Relaxed surfaces of Nb2V4O9 (P-3c1)

Miller indices refer to the conventional cell with roughly a = 5.1 Å, c = 14.5 Å. A slab's termination, or an adsorbate's site, needn't be the most stable one. Unless it was free, the lattice is the bulk crystal's, which may come from another functional.

A (0001) slab (4 Nb, 18 O and 8 V atoms), relaxed in r2SCAN:
30
Lattice="5.0758 0 0 -2.5379 4.3957 0 0 0 29.1185" pbc="T T F"
V 0 2.93 7.791
O 1.688 0.064 8.543
O 4.176 1.43 8.543
O 1.75 2.902 8.543
Nb 0 0 9.467
V 2.538 1.465 9.825
O 3.528 0.008 10.923
O 0.781 1.337 10.923
O 3.305 3.051 10.923
V 0 2.93 11.963
Nb 0 0 12.397
O -0.784 1.513 13.338
O 1.62 2.961 13.338
O -0.836 4.318 13.338
V 2.538 1.465 14.457
V 0 2.93 14.662
O 3.374 0.078 15.781
O 0.918 1.435 15.781
O 3.322 2.883 15.781
Nb 0 0 16.722
V 2.538 1.465 17.155
O -0.767 1.345 18.196
O 1.757 3.059 18.196
O -0.99 4.388 18.196
V 0 2.93 19.294
Nb 0 0 19.652
O 0.788 1.494 20.575
O -1.638 2.966 20.575
O 0.85 4.331 20.575
V 2.538 1.465 21.327

A (10-14) slab (16 Nb, 72 O and 32 V atoms), relaxed in r2SCAN:
120
Lattice="5.0758 0 0 0 22.8174 0 0 0 25.9861" pbc="T T F"
O 1.63 10.055 7.485
O 3.444 21.486 7.468
O 1.542 2.429 7.645
O 0.626 5.105 8.314
O 4.293 8.903 8.299
O 0.71 12.863 8.282
O 4.461 16.489 8.324
O 0.784 20.323 8.283
O 4.282 1.433 8.368
V 0.056 10.911 8.466
V 5.022 22.319 8.463
Nb 0.182 3.235 8.602
V 0.013 7.081 8.609
V 5.066 18.501 8.596
Nb 5.049 14.69 8.743
Nb 2.575 9.446 8.889
Nb 2.496 20.891 8.871
V 2.633 1.826 9.113
O 1.859 15.179 9.148
O 3.368 3.769 9.223
V 2.396 5.549 9.244
O 1.843 7.592 9.23
V 2.394 13.185 9.212
V 2.731 17.016 9.241
O 3.248 19.046 9.23
O 3.303 11.364 9.322
O 1.759 22.796 9.332
O 0.973 2.73 10.243
O 4.091 6.444 10.22
O 1.014 10.333 10.167
O 4.061 14.052 10.232
O 1 17.852 10.2
O 4.06 21.76 10.16
O 1.78 20.718 11.049
O 3.29 1.618 11.08
O 1.711 5.465 11.135
O 3.294 9.286 11.059
O 1.779 13.03 11.148
O 3.37 16.888 11.141
V 2.585 3.571 11.22
V 2.512 14.977 11.21
V 2.541 18.829 11.243
V 2.536 7.404 11.252
Nb 2.557 11.198 11.321
Nb 2.535 22.612 11.325
Nb 5.056 6.008 11.895
V 0.003 9.866 11.909
Nb 0.038 17.425 11.884
V 5.075 21.293 11.899
V 5.045 2.291 11.995
V 0.01 13.702 12
O 0.827 0.411 12.077
O 4.304 4.23 12.123
O 0.75 7.969 12.106
O 4.26 11.805 12.07
O 0.771 15.642 12.1
O 4.324 19.393 12.097
O 1.608 3.132 13.015
O 3.51 6.942 12.998
O 1.615 10.754 12.967
O 3.461 14.557 13.018
O 1.565 18.368 12.988
O 3.468 22.18 12.972
O 4.249 2.083 13.91
O 0.752 5.918 13.889
O 4.304 9.669 13.886
O 0.816 13.506 13.915
O 4.325 17.342 13.879
O 0.771 21.081 13.864
V 0.031 0.203 13.992
V 5.065 11.609 13.985
V 0.001 4.018 14.088
Nb 5.038 7.886 14.102
V 5.073 15.445 14.076
Nb 0.02 19.303 14.092
Nb 2.541 2.699 14.662
V 2.535 6.481 14.743
Nb 2.519 14.113 14.665
V 2.54 17.907 14.734
O 1.706 8.423 14.845
V 2.564 10.333 14.776
O 3.297 12.28 14.837
V 2.491 21.74 14.766
O 1.786 0.876 14.907
O 3.296 4.593 14.937
O 1.782 16.025 14.927
O 3.365 19.846 14.851
O 4.102 22.581 15.744
O 1.016 3.551 15.827
O 4.075 7.46 15.786
O 1.015 11.26 15.753
O 4.062 14.978 15.818
O 0.984 18.867 15.766
O 3.317 2.515 16.655
V 2.345 8.295 16.745
O 1.773 13.946 16.663
V 2.679 19.763 16.743
O 1.828 6.264 16.756
O 3.218 10.132 16.837
V 2.682 12.126 16.773
O 3.232 17.718 16.756
O 1.707 21.542 16.764
V 2.443 0.667 16.874
Nb 2.58 4.42 17.115
Nb 2.501 15.865 17.096
Nb 0.027 10.622 17.242
V 0.01 6.81 17.39
V 5.062 18.229 17.377
Nb 4.894 22.075 17.385
V 0.053 2.992 17.524
V 5.02 14.4 17.519
O 0.794 1.061 17.619
O 4.292 4.988 17.703
O 0.614 8.822 17.662
O 4.366 12.448 17.703
O 0.783 16.408 17.686
O 4.45 20.205 17.672
O 3.534 0.065 18.342
O 1.631 3.825 18.519
O 3.446 15.255 18.5

A (10-10) slab (12 Nb, 54 O and 24 V atoms), relaxed in r2SCAN:
90
Lattice="5.0758 0 0 0 14.5422 0 0 0 26.5977" pbc="T T F"
O 3.485 5.954 7.377
O 1.591 13.225 7.377
O 3.631 1.28 7.519
O 1.445 8.551 7.519
O 1.819 3.621 7.597
V 5.025 7.125 7.589
O 3.257 10.892 7.597
V 0.051 14.396 7.589
V 0.165 2.636 7.665
V 4.911 9.907 7.665
O 0.952 1.165 8.775
Nb 2.618 5.126 8.769
O 4.124 8.436 8.775
Nb 2.458 12.397 8.769
Nb 2.671 2.169 8.891
O 4.163 3.62 8.939
Nb 2.404 9.44 8.891
O 0.913 10.891 8.939
O 0.918 6.068 8.975
O 4.158 13.339 8.975
O 1.819 3.629 10.225
O 3.257 10.9 10.225
O 3.457 6.015 10.314
O 1.619 13.286 10.314
V 0.025 0.086 10.366
O 3.359 1.228 10.439
V 0.061 4.682 10.393
V 5.05 7.357 10.366
O 1.717 8.499 10.439
V 5.015 11.953 10.393
O 0.933 1.225 11.842
V 2.554 2.608 11.839
O 0.781 6.063 11.798
V 2.537 7.155 11.828
O 4.143 8.496 11.842
V 2.522 9.879 11.839
O 4.294 13.334 11.798
V 2.539 14.426 11.828
O 4.324 3.642 11.961
O 0.751 10.913 11.961
O 3.376 1.216 13.224
O 1.7 8.487 13.224
Nb 0.004 2.162 13.274
O 1.55 3.635 13.299
Nb 0.005 5.109 13.324
Nb 5.071 9.433 13.274
O 3.525 10.906 13.299
Nb 5.071 12.38 13.324
O 3.376 6.055 13.374
O 1.699 13.326 13.374
O 4.324 3.629 14.636
O 0.751 10.9 14.636
V 2.536 0.115 14.77
O 0.781 1.208 14.799
V 2.554 4.663 14.759
O 0.933 6.046 14.755
V 2.539 7.387 14.77
O 4.295 8.479 14.799
V 2.522 11.934 14.759
O 4.143 13.317 14.755
V 0.061 2.589 16.205
O 3.359 6.042 16.159
V 0.026 7.185 16.232
V 5.015 9.86 16.205
O 1.716 13.313 16.159
V 5.05 14.456 16.232
O 3.457 1.256 16.284
O 1.619 8.527 16.284
O 1.819 3.642 16.372
O 3.257 10.913 16.372
O 0.918 1.203 17.622
O 4.158 8.474 17.622
O 4.163 3.65 17.659
Nb 2.672 5.102 17.706
O 0.913 10.921 17.659
Nb 2.404 12.373 17.706
Nb 2.618 2.145 17.828
O 0.952 6.106 17.823
Nb 2.458 9.416 17.828
O 4.124 13.377 17.823
V 0.165 4.635 18.933
V 4.911 11.906 18.933
V 5.025 0.146 19.009
O 1.819 3.65 19
V 0.051 7.417 19.009
O 3.257 10.921 19
O 3.631 5.992 19.079
O 1.444 13.263 19.079
O 3.484 1.317 19.221
O 1.591 8.588 19.221

A (10-12) slab (12 Nb, 54 O and 24 V atoms), relaxed in r2SCAN:
90
Lattice="5.0758 0 0 0 16.9931 0 0 0 27.26" pbc="T T F"
O 4.147 8.282 7.475
O 3.466 16.779 7.475
V 0.045 0.502 8.25
V 2.493 8.998 8.25
O 1.695 7.238 8.549
O 0.843 15.734 8.549
O 1.652 1.519 8.828
O 0.886 10.015 8.828
Nb 0.027 8.121 9.034
Nb 2.511 16.618 9.034
V 2.571 5.67 9.441
V 5.043 14.167 9.441
O 3.325 3.747 9.805
O 4.289 12.244 9.805
O 4.094 0.867 9.879
O 4.372 6.442 9.875
O 3.52 9.363 9.879
O 3.242 14.939 9.875
Nb 2.524 2.17 10.535
Nb 0.014 10.667 10.535
V 4.98 4.583 10.559
V 2.634 13.079 10.559
O 1.802 0.168 11.032
O 0.736 8.664 11.032
O 0.819 2.863 11.192
O 1.591 5.69 11.184
O 1.719 11.359 11.192
O 0.947 14.187 11.184
V 0.011 0.971 11.674
V 2.527 9.467 11.674
V 0.018 6.948 11.84
V 2.52 15.444 11.84
O 3.432 2.168 12.306
O 4.181 10.665 12.306
O 4.267 5.067 12.366
O 3.347 13.564 12.366
O 3.302 7.737 12.45
O 4.312 16.233 12.45
Nb 2.534 5.789 12.937
Nb 0.004 14.285 12.937
V 5.054 3.274 13.081
V 2.56 11.771 13.081
O 0.807 1.431 13.577
O 0.996 7.059 13.63
O 1.731 9.928 13.577
O 1.542 15.556 13.63
O 1.73 4.191 13.682
O 0.807 12.688 13.682
V 2.559 2.348 14.179
V 5.054 10.845 14.179
Nb 2.534 8.33 14.323
Nb 0.004 16.827 14.323
O 3.302 6.382 14.81
O 4.312 14.878 14.81
O 3.347 0.555 14.893
O 4.267 9.051 14.893
O 4.181 3.454 14.954
O 3.433 11.95 14.954
V 0.018 7.171 15.42
V 2.52 15.668 15.42
V 2.527 4.652 15.586
V 0.011 13.148 15.586
O 1.719 2.759 16.067
O 1.591 8.428 16.076
O 0.819 11.256 16.067
O 0.947 16.925 16.076
O 0.736 5.455 16.228
O 1.802 13.951 16.228
V 2.633 1.039 16.701
Nb 0.014 3.452 16.725
V 4.98 9.536 16.701
Nb 2.524 11.949 16.725
O 3.519 4.756 17.38
O 4.371 7.677 17.385
O 4.094 13.252 17.38
O 3.242 16.173 17.385
O 4.288 1.875 17.455
O 3.325 10.372 17.455
V 2.571 8.449 17.82
V 5.043 16.945 17.82
Nb 0.027 5.998 18.226
Nb 2.511 14.494 18.226
O 0.886 4.104 18.432
O 1.652 12.601 18.432
O 1.695 6.882 18.711
O 0.843 15.378 18.711
V 2.493 5.121 19.01
V 0.045 13.617 19.01
O 4.147 5.837 19.785
O 3.466 14.334 19.785
